Relaxed point defects in BaTi2O5 (Pnma)

Each is one defect in a periodic cell, named by the atoms that it adds and removes. Nearby atoms may have rearranged, and its site needn't be the most stable one. Unless it was free, the lattice is the bulk crystal's, which may come from another functional.

O in place of one Ti atom (Ba12O61Ti23, charge -1, atomic moments summing to 0.9 μB), loosely relaxed in r2SCAN:
96
Lattice="-10.3043 0 0 0 0 -10.9147 0 -11.7555 0" pbc="T T T"
O -6.847 -6.838 -10.2
O -6.847 -2.958 -10.2
O -6.93 -10.776 -10.121
O -3.176 -10.776 -10.064
O -1.058 -8.846 -10.079
O -1.066 -4.898 -10.139
O -1.059 -0.951 -10.078
O -3.113 -6.873 -10.031
O -3.112 -2.924 -10.031
Ti -6.66 -8.762 -9.905
Ti -6.627 -4.898 -9.92
Ti -6.66 -1.034 -9.904
Ti -2.795 -8.838 -9.789
Ti -2.791 -4.899 -9.814
Ti -2.795 -0.959 -9.789
O -5.009 -8.804 -9.29
O -4.993 -4.898 -9.27
O -5.009 -0.992 -9.291
Ba -9.737 -10.776 -8.946
Ba -9.821 -6.847 -8.95
Ba -9.82 -2.949 -8.95
O -7.888 -8.718 -8.569
O -7.885 -4.898 -8.577
O -7.888 -1.077 -8.569
O -2.719 -8.871 -7.855
O -2.717 -4.898 -7.876
O -2.719 -0.926 -7.854
Ba -4.785 -10.778 -7.408
Ba -4.631 -6.851 -7.372
Ba -4.632 -2.943 -7.373
O -10.165 -8.855 -7.052
O -10.215 -4.898 -7.093
O -10.165 -0.942 -7.051
O -8.018 -10.775 -6.696
Ti -7.891 -4.898 -6.623
Ti -7.893 -8.895 -6.544
O -8.314 -6.803 -6.452
Ti -1.53 -4.898 -6.463
O -8.314 -2.993 -6.451
Ti -7.893 -0.9 -6.543
Ti -1.498 -8.837 -6.45
Ti -1.498 -0.96 -6.449
O -6.134 -8.755 -6.315
O -6.151 -4.898 -6.295
O -6.135 -1.041 -6.314
O -1.772 -10.776 -6.156
O -1.794 -6.878 -6.218
O -1.794 -2.919 -6.218
O -4.226 -10.776 -4.659
O -8.344 -8.626 -4.736
O -8.48 -4.898 -4.737
O -8.346 -1.169 -4.735
O -4.101 -6.903 -4.613
O -2.079 -4.898 -4.551
O -4.102 -2.894 -4.613
O -2.021 -8.858 -4.516
Ti -8.81 -6.832 -4.52
Ti -8.81 -2.963 -4.52
O -2.022 -0.939 -4.516
Ti -2.523 -10.776 -4.347
Ti -2.368 -6.871 -4.321
Ti -2.369 -2.926 -4.321
O -8.802 -10.773 -3.988
O -0.158 -6.869 -3.867
O -0.159 -2.928 -3.867
Ba -5.801 -8.785 -3.614
Ba -5.653 -4.898 -3.563
Ba -5.801 -1.011 -3.614
O -9.986 -10.779 -3.48
O -7.695 -10.776 -3.05
O -7.617 -6.768 -3.034
O -7.617 -3.028 -3.034
O -2.372 -10.776 -2.432
O -2.406 -6.839 -2.383
O -2.407 -2.958 -2.383
Ba -0.46 -4.899 -1.961
Ba -0.509 -8.755 -1.841
Ba -0.51 -1.042 -1.84
O -5.325 -10.776 -1.703
O -5.291 -6.894 -1.677
O -5.291 -2.903 -1.677
Ti -3.676 -10.776 -1.064
Ti -7.548 -6.833 -1.147
Ti -7.548 -2.963 -1.147
Ti -7.568 -10.776 -1.003
Ti -3.668 -6.868 -1.023
Ti -3.668 -2.929 -1.023
O -7.248 -8.821 -0.905
O -7.176 -4.898 -0.916
O -7.247 -0.975 -0.904
O -9.296 -10.775 -0.751
O -3.378 -8.832 -0.792
O -9.273 -6.835 -0.772
O -3.45 -4.898 -0.77
O -9.274 -2.961 -0.772
O -3.378 -0.965 -0.793

O in place of one Ti atom (Ba12O61Ti23, charge -3, atomic moments summing to 0.8 μB), loosely relaxed in r2SCAN:
96
Lattice="-10.3043 0 0 0 0 -10.9147 0 -11.7555 0" pbc="T T T"
O -6.856 -6.839 -10.172
O -6.837 -2.966 -10.173
O -6.92 -10.779 -10.068
O -1.006 -8.8 -10.114
O -1.027 -4.897 -10.105
O -1.001 -0.984 -10.086
O -3.067 -10.759 -9.979
O -3.088 -6.84 -10.013
O -3.081 -2.926 -9.996
Ti -6.66 -8.834 -9.883
Ti -6.618 -4.898 -9.908
Ti -6.628 -0.965 -9.891
Ti -2.731 -8.799 -9.788
Ti -2.757 -4.886 -9.797
Ti -2.722 -0.96 -9.724
O -5.008 -8.806 -9.264
O -4.974 -4.898 -9.27
O -4.965 -0.974 -9.277
Ba -9.675 -10.78 -9.013
Ba -9.789 -6.865 -8.929
Ba -9.77 -2.947 -8.947
O -7.886 -8.704 -8.536
O -7.866 -4.91 -8.543
O -7.838 -1.109 -8.548
O -2.715 -8.752 -7.87
O -2.706 -4.874 -7.847
O -2.644 -0.952 -7.822
Ba -4.709 -10.758 -7.357
Ba -4.658 -6.852 -7.37
Ba -4.617 -2.923 -7.373
O -10.14 -0.98 -7.163
O -10.198 -4.895 -7.074
O -10.198 -8.898 -7.044
O -7.979 -10.788 -6.736
Ti -7.877 -4.896 -6.59
Ti -7.906 -8.927 -6.509
Ti -7.856 -0.895 -6.531
Ti -1.532 -8.826 -6.442
O -8.298 -6.811 -6.427
Ti -1.511 -4.87 -6.436
O -8.288 -3.001 -6.437
Ti -1.403 -0.891 -6.371
O -6.151 -8.754 -6.262
O -6.133 -4.894 -6.286
O -6.095 -1.027 -6.309
O -2.022 -10.727 -6.219
O -1.782 -6.85 -6.202
O -1.75 -2.888 -6.178
O -10.22 -11.494 -5.076
O -8.436 -8.684 -4.718
O -8.448 -4.901 -4.706
O -8.266 -1.176 -4.715
O -4.301 -10.728 -4.577
O -4.118 -6.845 -4.607
O -4.14 -2.981 -4.622
O -2.077 -8.811 -4.527
Ti -8.789 -6.863 -4.511
O -2.052 -4.881 -4.531
Ti -8.76 -2.951 -4.497
O -2.223 -0.95 -4.51
Ti -2.569 -10.748 -4.305
Ti -2.39 -6.843 -4.315
Ti -2.416 -2.898 -4.321
O -0.398 -10.857 -3.992
O -0.143 -6.837 -3.876
O -0.119 -2.881 -3.869
Ba -5.832 -0.956 -3.56
Ba -5.87 -8.836 -3.539
Ba -5.679 -4.905 -3.521
O -7.62 -6.8 -3.013
O -7.593 -3.033 -2.998
O -7.522 -10.78 -2.907
O -2.405 -10.713 -2.389
O -2.372 -6.858 -2.375
O -2.384 -2.938 -2.382
Ba -0.33 -8.842 -2.033
Ba -0.458 -4.889 -1.956
Ba -0.446 -0.966 -1.919
O -5.261 -6.865 -1.647
O -5.248 -2.902 -1.636
O -5.257 -10.789 -1.518
Ti -7.571 -10.79 -1.17
Ti -7.548 -6.854 -1.103
Ti -7.542 -2.944 -1.104
Ti -3.618 -10.769 -0.969
Ti -3.631 -6.866 -1.011
Ti -3.622 -2.899 -1
O -7.241 -8.8 -0.87
O -7.177 -4.902 -0.892
O -7.224 -1.006 -0.866
O -9.341 -10.789 -0.788
O -9.285 -6.839 -0.772
O -3.377 -4.884 -0.759
O -9.279 -2.952 -0.77
O -3.378 -8.801 -0.737
O -3.304 -0.965 -0.745

O in place of one Ti atom (Ba12O61Ti23, charge +1, atomic moments summing to 0.8 μB), loosely relaxed in r2SCAN:
96
Lattice="-10.3043 0 0 0 0 -10.9147 0 -11.7555 0" pbc="T T T"
O -6.881 -6.832 -10.176
O -6.84 -2.952 -10.187
O -6.943 -10.783 -10.111
O -3.16 -10.77 -10.064
O -1.053 -8.818 -10.119
O -1.076 -4.903 -10.126
O -1.061 -0.961 -10.088
O -3.124 -6.87 -10.028
O -3.118 -2.928 -10.029
Ti -6.667 -8.758 -9.89
Ti -6.626 -4.899 -9.907
Ti -6.639 -1.035 -9.923
Ti -2.784 -8.82 -9.801
Ti -2.805 -4.905 -9.807
Ti -2.801 -0.963 -9.8
O -5.02 -8.795 -9.275
O -4.997 -4.906 -9.259
O -4.999 -0.987 -9.296
Ba -9.777 -10.757 -9.031
Ba -9.828 -6.842 -8.992
Ba -9.876 -2.947 -8.991
O -7.907 -8.725 -8.56
O -7.92 -1.086 -8.588
O -7.882 -4.859 -8.542
O -2.676 -8.836 -7.859
O -2.711 -4.898 -7.86
O -2.682 -0.949 -7.852
Ba -4.675 -10.757 -7.442
Ba -4.637 -6.866 -7.371
Ba -4.62 -2.94 -7.391
O -10.172 -4.875 -7.086
O -10.111 -8.892 -7.043
O -10.101 -0.872 -7.013
Ti -7.946 -0.953 -6.663
O -8.033 -10.776 -6.629
Ti -7.903 -4.894 -6.62
Ti -7.998 -8.787 -6.533
Ti -1.503 -4.898 -6.465
Ti -1.472 -8.833 -6.448
O -8.28 -6.804 -6.423
O -8.271 -2.929 -6.358
O -6.186 -0.945 -6.384
Ti -1.478 -0.947 -6.443
O -6.217 -8.857 -6.318
O -6.18 -4.893 -6.275
O -1.775 -10.768 -6.168
O -1.726 -6.878 -6.213
O -1.725 -2.907 -6.213
O -4.234 -10.753 -4.677
O -8.45 -8.651 -4.723
O -4.092 -6.92 -4.653
O -8.552 -4.889 -4.731
O -4.107 -2.895 -4.673
O -8.3 -1.141 -4.73
O -2.078 -4.89 -4.568
O -1.993 -8.859 -4.529
Ti -8.829 -6.839 -4.46
O -2.034 -0.929 -4.537
Ti -2.536 -10.765 -4.353
Ti -8.829 -3.028 -4.441
Ti -2.363 -6.873 -4.325
Ti -2.383 -2.922 -4.338
O -8.747 -10.985 -4.005
O -0.168 -6.844 -3.818
O -0.158 -2.895 -3.806
Ba -5.804 -8.772 -3.607
Ba -5.72 -1.021 -3.597
O -9.933 -10.857 -3.53
Ba -5.609 -4.908 -3.541
O -7.675 -10.826 -3.087
O -7.611 -6.765 -3.039
O -7.606 -3.018 -3.04
O -2.39 -10.766 -2.442
O -2.436 -6.853 -2.399
O -2.448 -2.953 -2.409
Ba -0.492 -8.76 -1.869
Ba -0.522 -4.907 -1.909
Ba -0.571 -1.042 -1.801
O -5.34 -10.767 -1.703
O -5.307 -6.888 -1.661
O -5.302 -2.919 -1.671
Ti -3.687 -10.765 -1.062
Ti -7.549 -6.829 -1.135
Ti -7.538 -2.964 -1.129
Ti -7.539 -10.774 -0.993
Ti -3.68 -6.873 -1.024
Ti -3.681 -2.937 -1.023
O -7.25 -8.824 -0.9
O -7.179 -4.894 -0.9
O -7.203 -0.978 -0.905
O -9.277 -10.8 -0.785
O -3.395 -8.831 -0.787
O -9.274 -6.829 -0.784
O -3.438 -4.899 -0.771
O -9.264 -2.954 -0.774
O -3.382 -0.964 -0.791

Ba in place of one O atom (Ba13O59Ti24, charge +2), loosely relaxed in r2SCAN:
96
Lattice="-10.3043 0 0 0 0 -10.9147 0 -11.7555 0" pbc="T T T"
Ba -5.279 -10.775 -10.839
O -1.106 -4.898 -10.156
O -0.893 -8.665 -10.138
O -7.063 -6.773 -10.093
O -7.068 -3.029 -10.087
O -0.893 -1.131 -10.138
O -2.793 -10.776 -9.997
O -3.146 -6.879 -10.037
O -3.145 -2.918 -10.038
Ti -6.653 -4.903 -9.877
Ti -2.581 -8.783 -9.815
Ti -6.956 -8.588 -9.761
Ti -2.822 -4.898 -9.806
Ti -6.95 -1.218 -9.762
Ti -2.582 -1.014 -9.815
O -5.02 -4.898 -9.272
O -5.296 -8.853 -9.196
O -5.289 -0.948 -9.202
Ba -9.864 -6.762 -8.932
Ba -9.861 -3.033 -8.934
Ba -10.079 -10.776 -8.805
O -8.157 -8.883 -8.471
O -7.868 -4.902 -8.463
O -8.15 -0.909 -8.473
O -2.699 -8.796 -7.92
O -2.713 -4.898 -7.897
O -2.698 -1 -7.92
Ba -4.626 -6.873 -7.365
Ba -4.625 -2.925 -7.364
Ba -4.592 -10.776 -7.281
O -10.185 -8.709 -6.956
O -10.195 -4.898 -6.986
O -10.183 -1.086 -6.959
Ti -7.843 -4.897 -6.564
Ti -7.965 -8.814 -6.534
Ti -1.533 -8.753 -6.452
Ti -7.965 -0.979 -6.536
Ti -1.531 -1.043 -6.453
Ti -1.546 -4.898 -6.44
O -8.226 -2.951 -6.353
O -8.279 -10.775 -6.339
O -1.751 -10.776 -6.311
O -6.219 -8.829 -6.335
O -8.224 -6.845 -6.349
O -6.219 -0.967 -6.335
O -1.884 -6.835 -6.235
O -6.122 -4.897 -6.25
O -1.883 -2.961 -6.235
O -4.027 -10.777 -4.769
O -8.433 -4.897 -4.661
O -8.46 -8.801 -4.645
O -2.037 -8.799 -4.569
O -4.165 -6.878 -4.618
O -4.164 -2.918 -4.617
O -8.461 -0.995 -4.647
O -2.035 -0.997 -4.571
Ti -2.295 -10.777 -4.47
Ti -8.782 -6.817 -4.467
O -2.128 -4.898 -4.538
Ti -8.782 -2.977 -4.469
Ti -8.726 -10.775 -4.441
Ti -2.437 -6.848 -4.328
Ti -2.436 -2.948 -4.328
O -0.078 -10.774 -4.058
O -0.137 -6.787 -3.915
O -0.136 -3.008 -3.917
Ba -5.683 -8.837 -3.63
Ba -5.683 -0.959 -3.63
Ba -5.627 -4.898 -3.495
O -7.581 -6.869 -3.034
O -7.581 -2.924 -3.033
O -7.644 -10.777 -2.884
O -1.891 -10.779 -2.553
O -2.44 -6.868 -2.404
O -2.439 -2.927 -2.403
O -4.569 -10.775 -2.249
Ba -0.363 -8.68 -2.038
Ba -0.359 -1.117 -2.037
Ba -0.56 -4.898 -1.94
O -5.331 -7.014 -1.543
O -5.332 -2.78 -1.539
Ti -3.085 -10.776 -1.291
Ti -7.542 -6.817 -1.144
Ti -7.54 -2.987 -1.146
Ti -7.993 -10.773 -1.002
Ti -3.664 -6.879 -1.007
Ti -3.664 -2.916 -1.007
O -7.087 -4.897 -0.934
O -3.245 -8.873 -0.767
O -9.254 -6.753 -0.818
O -3.491 -4.898 -0.796
O -9.253 -3.043 -0.819
O -3.246 -0.924 -0.767
O -9.678 -10.774 -0.685
O -7.355 -8.902 -0.741
O -7.35 -0.888 -0.729

Ba in place of one O atom (Ba13O59Ti24, charge +4), loosely relaxed in r2SCAN:
96
Lattice="-10.3043 0 0 0 0 -10.9147 0 -11.7555 0" pbc="T T T"
O -3.234 -10.795 -10.05
O -1.104 -8.924 -10.11
O -6.949 -6.869 -10.115
O -6.928 -3.014 -10.099
O -1.083 -0.915 -10.11
O -3.068 -6.881 -9.98
O -0.998 -4.916 -10.033
O -3.068 -2.941 -9.972
O -6.954 -10.811 -9.933
Ti -6.651 -4.939 -9.892
Ti -2.84 -8.844 -9.812
Ti -6.646 -8.712 -9.816
Ti -6.658 -1.163 -9.777
Ti -2.814 -0.981 -9.79
Ti -2.725 -4.911 -9.722
O -4.992 -4.935 -9.306
Ba -9.708 -10.805 -9.203
O -5.02 -8.789 -9.215
O -5.018 -1.052 -9.201
Ba -9.825 -6.894 -9
Ba -9.809 -2.941 -8.997
O -7.869 -4.933 -8.503
O -7.901 -8.788 -8.437
O -7.925 -1.067 -8.424
O -2.859 -8.814 -7.834
O -2.708 -4.915 -7.801
O -2.765 -0.931 -7.833
Ba -4.798 -10.788 -7.377
Ba -4.727 -6.797 -7.344
Ba -4.653 -3.008 -7.349
O -10.119 -4.904 -7.143
O -0.016 -9.136 -7.041
O -10.204 -0.595 -6.794
Ti -7.963 -4.895 -6.576
Ti -7.891 -8.731 -6.544
Ti -1.714 -8.688 -6.474
Ti -1.417 -4.876 -6.481
Ti -7.879 -1.049 -6.474
O -8.232 -10.78 -6.402
O -8.277 -6.853 -6.362
Ti -1.641 -1.058 -6.426
O -6.241 -4.868 -6.255
O -8.349 -2.948 -6.338
O -1.776 -10.747 -6.151
O -1.599 -6.848 -6.23
O -1.624 -2.914 -6.243
O -6.151 -1.02 -6.154
O -6.234 -8.83 -5.959
Ti -10.069 -10.637 -5.797
O -8.926 -8.8 -4.895
O -3.951 -6.57 -4.74
O -3.976 -3.202 -4.679
O -4.215 -10.803 -4.616
O -2.264 -8.782 -4.599
O -8.542 -4.943 -4.641
O -8.439 -1.08 -4.621
O -2.254 -1.003 -4.592
O -1.788 -4.878 -4.54
Ti -8.846 -6.887 -4.423
Ti -8.795 -2.944 -4.397
Ti -2.489 -10.793 -4.31
Ti -2.252 -6.737 -4.283
Ti -2.274 -3.019 -4.259
O -0.198 -10.82 -4.067
Ba -7.647 -10.592 -3.805
O -0.142 -2.881 -3.768
O -0.165 -6.868 -3.714
Ba -5.765 -4.947 -3.567
Ba -5.261 -1.303 -3.551
Ba -4.98 -8.531 -3.463
O -7.56 -7.133 -3.086
O -7.526 -2.955 -3.013
O -2.506 -10.774 -2.389
O -2.508 -6.933 -2.402
O -2.439 -2.889 -2.375
Ba -0.439 -0.949 -1.955
Ba -0.509 -8.856 -1.944
O -5.427 -10.817 -1.801
Ba -0.419 -4.894 -1.803
O -5.298 -6.736 -1.527
O -5.272 -3.087 -1.549
O -8.862 -10.784 -1.354
Ti -7.509 -6.918 -1.137
Ti -7.509 -2.987 -1.117
Ti -3.743 -10.815 -1.004
Ti -3.651 -6.795 -0.932
O -7.301 -4.95 -0.889
Ti -3.637 -3 -0.946
Ti -7.152 -10.836 -0.813
O -7.003 -8.859 -0.801
O -3.52 -8.847 -0.756
O -9.232 -7.004 -0.811
O -9.235 -2.858 -0.787
O -7.035 -1.02 -0.779
O -3.5 -0.98 -0.756
O -3.253 -4.908 -0.727

Ba in place of one O atom (Ba13O59Ti24, charge +3, atomic moments summing to 0.7 μB), loosely relaxed in r2SCAN:
96
Lattice="-10.3043 0 0 0 0 -10.9147 0 -11.7555 0" pbc="T T T"
Ba -5.305 -10.775 -10.727
O -0.894 -8.664 -10.152
O -1.098 -4.898 -10.171
O -0.894 -1.132 -10.152
O -7.094 -6.742 -10.095
O -7.094 -3.059 -10.092
O -2.8 -10.776 -10.005
O -3.138 -6.875 -10.041
O -3.138 -2.922 -10.041
Ti -6.642 -4.901 -9.857
Ti -2.581 -8.775 -9.818
Ti -6.922 -8.501 -9.751
Ti -2.811 -4.898 -9.807
Ti -2.581 -1.022 -9.818
Ti -6.917 -1.302 -9.749
O -5.272 -8.8 -9.184
O -5.017 -4.899 -9.245
O -5.267 -0.998 -9.187
Ba -9.868 -6.762 -8.939
Ba -9.867 -3.034 -8.94
Ba -10.112 -10.776 -8.812
O -8.126 -8.928 -8.505
O -7.854 -4.9 -8.456
O -8.122 -0.866 -8.506
O -2.679 -8.799 -7.923
O -2.686 -4.898 -7.902
O -2.679 -0.998 -7.922
Ba -4.597 -6.866 -7.335
Ba -4.597 -2.932 -7.334
Ba -4.558 -10.775 -7.243
O -10.171 -8.71 -6.973
O -10.177 -4.898 -6.981
O -10.17 -1.086 -6.975
Ti -7.837 -4.898 -6.557
Ti -7.964 -8.82 -6.548
Ti -1.517 -8.747 -6.454
Ti -7.964 -0.975 -6.549
Ti -1.515 -1.049 -6.454
O -8.303 -10.776 -6.352
O -8.223 -6.85 -6.36
Ti -1.528 -4.898 -6.438
O -8.224 -2.947 -6.362
O -1.756 -10.776 -6.314
O -6.221 -8.841 -6.347
O -6.221 -0.955 -6.347
O -1.875 -6.835 -6.233
O -6.119 -4.898 -6.239
O -1.874 -2.961 -6.233
O -4.027 -10.776 -4.73
O -8.465 -8.808 -4.658
O -8.432 -4.898 -4.656
O -8.465 -0.989 -4.659
O -2.034 -8.8 -4.573
O -4.162 -6.881 -4.616
O -4.161 -2.915 -4.615
O -2.033 -0.997 -4.573
Ti -8.757 -10.776 -4.469
Ti -2.286 -10.776 -4.473
Ti -8.791 -6.823 -4.486
O -2.127 -4.898 -4.537
Ti -8.791 -2.972 -4.486
Ti -2.433 -6.847 -4.326
Ti -2.433 -2.949 -4.326
O -0.104 -10.775 -4.061
O -0.139 -6.791 -3.923
O -0.139 -3.005 -3.924
Ba -5.668 -8.839 -3.639
Ba -5.668 -0.957 -3.639
Ba -5.604 -4.899 -3.514
O -7.573 -6.887 -3.051
O -7.572 -2.908 -3.05
O -7.674 -10.777 -2.893
O -1.93 -10.778 -2.543
O -2.456 -6.864 -2.4
O -2.456 -2.932 -2.399
O -4.647 -10.776 -2.161
Ba -0.401 -8.672 -2.038
Ba -0.398 -1.124 -2.037
Ba -0.566 -4.897 -1.944
O -5.355 -7.021 -1.523
O -5.357 -2.773 -1.52
Ti -3.116 -10.777 -1.283
Ti -7.538 -6.791 -1.19
Ti -7.535 -3.013 -1.191
Ti -8.004 -10.771 -1.061
Ti -3.678 -6.877 -1.002
Ti -3.678 -2.92 -1.002
O -7.102 -4.899 -0.939
O -3.267 -8.875 -0.761
O -9.243 -6.772 -0.845
O -3.515 -4.898 -0.789
O -9.24 -3.023 -0.844
O -3.267 -0.922 -0.76
O -9.675 -10.774 -0.705
O -7.322 -8.947 -0.668
O -7.318 -0.837 -0.655

Ba in place of one O atom (Ba13O59Ti24, charge +5, atomic moments summing to 0.8 μB), loosely relaxed in r2SCAN:
96
Lattice="-10.3043 0 0 0 0 -10.9147 0 -11.7555 0" pbc="T T T"
O -1.115 -8.914 -10.101
O -6.947 -6.859 -10.131
O -6.937 -3.004 -10.117
O -1.086 -0.919 -10.103
O -3.242 -10.794 -10.035
O -3.084 -6.877 -9.977
O -1.002 -4.922 -10.029
O -3.07 -2.942 -9.97
O -6.936 -10.817 -9.928
Ti -6.644 -4.935 -9.908
Ti -2.851 -8.839 -9.806
Ti -6.64 -8.702 -9.822
Ti -6.637 -1.159 -9.793
Ti -2.819 -0.982 -9.786
Ti -2.73 -4.915 -9.721
O -4.996 -4.92 -9.311
Ba -9.732 -10.795 -9.236
O -5.02 -8.785 -9.209
O -5.015 -1.064 -9.18
Ba -9.835 -6.896 -9.017
Ba -9.831 -2.948 -9.03
O -7.903 -8.793 -8.453
O -7.864 -4.922 -8.513
O -7.906 -1.073 -8.414
O -2.873 -8.812 -7.82
O -2.721 -4.914 -7.798
O -2.765 -0.931 -7.817
Ba -4.816 -10.787 -7.363
Ba -4.729 -6.793 -7.346
Ba -4.658 -3.005 -7.328
O -10.118 -4.892 -7.152
O -0.014 -9.137 -7.066
O -10.168 -0.611 -6.758
Ti -7.902 -8.722 -6.568
Ti -7.977 -4.907 -6.605
Ti -1.707 -8.682 -6.478
Ti -1.419 -4.881 -6.488
Ti -7.954 -1.047 -6.529
O -8.245 -10.791 -6.397
O -8.283 -6.846 -6.371
Ti -1.635 -1.065 -6.417
O -6.264 -4.855 -6.255
O -8.388 -2.943 -6.311
O -1.571 -6.849 -6.233
O -1.626 -2.918 -6.247
O -1.754 -10.754 -6.148
O -6.259 -8.835 -5.96
O -6.272 -1.01 -6.007
Ti -10.07 -10.62 -5.811
O -8.956 -8.801 -4.921
O -3.926 -6.578 -4.754
O -3.98 -3.206 -4.687
O -4.195 -10.79 -4.634
O -2.219 -8.792 -4.59
O -8.558 -4.956 -4.629
O -8.519 -1.065 -4.558
O -2.257 -1.007 -4.592
O -1.766 -4.877 -4.54
Ti -8.852 -6.911 -4.424
Ti -8.805 -3.05 -4.391
Ti -2.477 -10.794 -4.311
Ti -2.23 -6.743 -4.282
Ti -2.282 -3.028 -4.268
O -0.129 -10.868 -4.074
Ba -7.647 -10.547 -3.792
O -0.139 -2.869 -3.782
O -0.161 -6.876 -3.7
Ba -5.738 -4.945 -3.578
Ba -4.96 -8.537 -3.459
Ba -5.181 -1.266 -3.471
O -7.553 -7.158 -3.108
O -7.496 -2.88 -3.071
O -2.504 -10.779 -2.392
O -2.507 -6.938 -2.406
O -2.447 -2.888 -2.386
Ba -0.439 -0.952 -1.955
Ba -0.512 -8.862 -1.925
O -5.412 -10.796 -1.791
Ba -0.445 -4.909 -1.785
O -5.295 -6.728 -1.532
O -5.269 -3.109 -1.54
O -8.862 -10.787 -1.312
Ti -7.505 -6.919 -1.152
Ti -7.491 -2.978 -1.124
Ti -3.733 -10.803 -0.995
Ti -3.651 -6.794 -0.935
O -7.307 -4.938 -0.919
Ti -3.63 -3.01 -0.942
Ti -7.146 -10.829 -0.805
O -6.997 -8.859 -0.807
O -3.516 -8.844 -0.755
O -9.224 -7.003 -0.828
O -9.216 -2.859 -0.826
O -6.991 -1.017 -0.792
O -3.241 -4.909 -0.73
O -3.509 -0.978 -0.749

Ti in place of one O atom (Ba12O59Ti25, charge +2, atomic moments summing to 1.8 μB), loosely relaxed in r2SCAN:
96
Lattice="-10.3043 0 0 0 0 -10.9147 0 -11.7555 0" pbc="T T T"
Ti -5.197 -10.777 -10.323
O -3.083 -10.776 -10.056
O -1.002 -8.751 -10.135
O -6.838 -6.83 -10.148
O -1.11 -4.898 -10.119
O -6.837 -2.967 -10.148
O -1.002 -1.046 -10.136
O -3.179 -6.883 -10.016
O -3.18 -2.914 -10.017
Ti -6.849 -8.695 -9.903
Ti -6.619 -4.898 -9.896
Ti -6.848 -1.102 -9.902
Ti -2.705 -8.768 -9.808
Ti -2.831 -4.898 -9.793
Ti -2.706 -1.028 -9.808
O -5.136 -9.113 -9.33
O -5.134 -0.685 -9.329
O -4.994 -4.898 -9.246
Ba -9.863 -6.807 -8.959
Ba -9.863 -2.989 -8.959
Ba -9.984 -10.776 -8.913
O -8.03 -8.901 -8.554
O -8.03 -0.895 -8.553
O -7.882 -4.898 -8.537
O -2.727 -8.831 -7.901
O -2.73 -4.897 -7.87
O -2.726 -0.966 -7.902
Ba -4.633 -6.865 -7.371
Ba -4.633 -2.929 -7.371
Ba -4.557 -10.777 -7.05
O -10.18 -8.79 -7.019
O -10.183 -4.898 -7.044
O -10.18 -1.005 -7.018
Ti -7.941 -8.815 -6.582
Ti -7.887 -4.898 -6.61
Ti -7.941 -0.982 -6.582
Ti -1.52 -8.786 -6.454
Ti -1.526 -4.898 -6.455
Ti -1.519 -1.009 -6.454
O -8.253 -10.776 -6.373
O -8.249 -6.857 -6.4
O -8.25 -2.94 -6.4
O -6.197 -8.81 -6.329
O -6.16 -4.898 -6.295
O -6.197 -0.987 -6.328
O -1.829 -10.776 -6.233
O -1.829 -6.856 -6.242
O -1.828 -2.939 -6.241
O -8.477 -8.806 -4.699
O -8.484 -4.899 -4.719
O -8.476 -0.992 -4.699
O -2.016 -8.812 -4.559
O -4.136 -6.896 -4.641
O -2.091 -4.898 -4.558
O -4.135 -2.9 -4.641
O -2.016 -0.984 -4.559
Ti -8.743 -10.777 -4.474
Ti -8.803 -6.833 -4.487
Ti -8.803 -2.964 -4.487
O -4.053 -10.775 -4.411
Ti -2.271 -10.776 -4.319
Ti -2.406 -6.861 -4.33
Ti -2.406 -2.935 -4.33
O -0.081 -10.777 -3.925
O -0.135 -6.83 -3.884
O -0.135 -2.967 -3.884
Ba -5.64 -4.899 -3.554
Ba -5.702 -8.809 -3.516
Ba -5.701 -0.986 -3.517
O -7.548 -10.776 -3.034
O -7.615 -6.845 -3.047
O -7.615 -2.952 -3.047
O -2.082 -10.776 -2.415
O -2.417 -6.863 -2.406
O -2.417 -2.933 -2.406
Ba -0.33 -8.767 -1.935
Ba -0.535 -4.899 -1.924
Ba -0.33 -1.029 -1.935
O -5.299 -6.922 -1.642
O -5.299 -2.874 -1.643
O -5.253 -10.775 -1.358
Ti -7.582 -10.775 -1.102
Ti -3.371 -10.775 -1.139
Ti -7.54 -6.809 -1.145
Ti -7.541 -2.987 -1.146
Ti -3.659 -6.863 -1.032
Ti -3.659 -2.933 -1.033
O -7.354 -8.805 -0.862
O -7.109 -4.898 -0.917
O -7.355 -0.992 -0.861
O -3.326 -8.834 -0.797
O -9.245 -6.744 -0.752
O -3.447 -4.898 -0.775
O -9.246 -3.053 -0.752
O -3.327 -0.962 -0.797
O -9.279 -10.776 -0.658
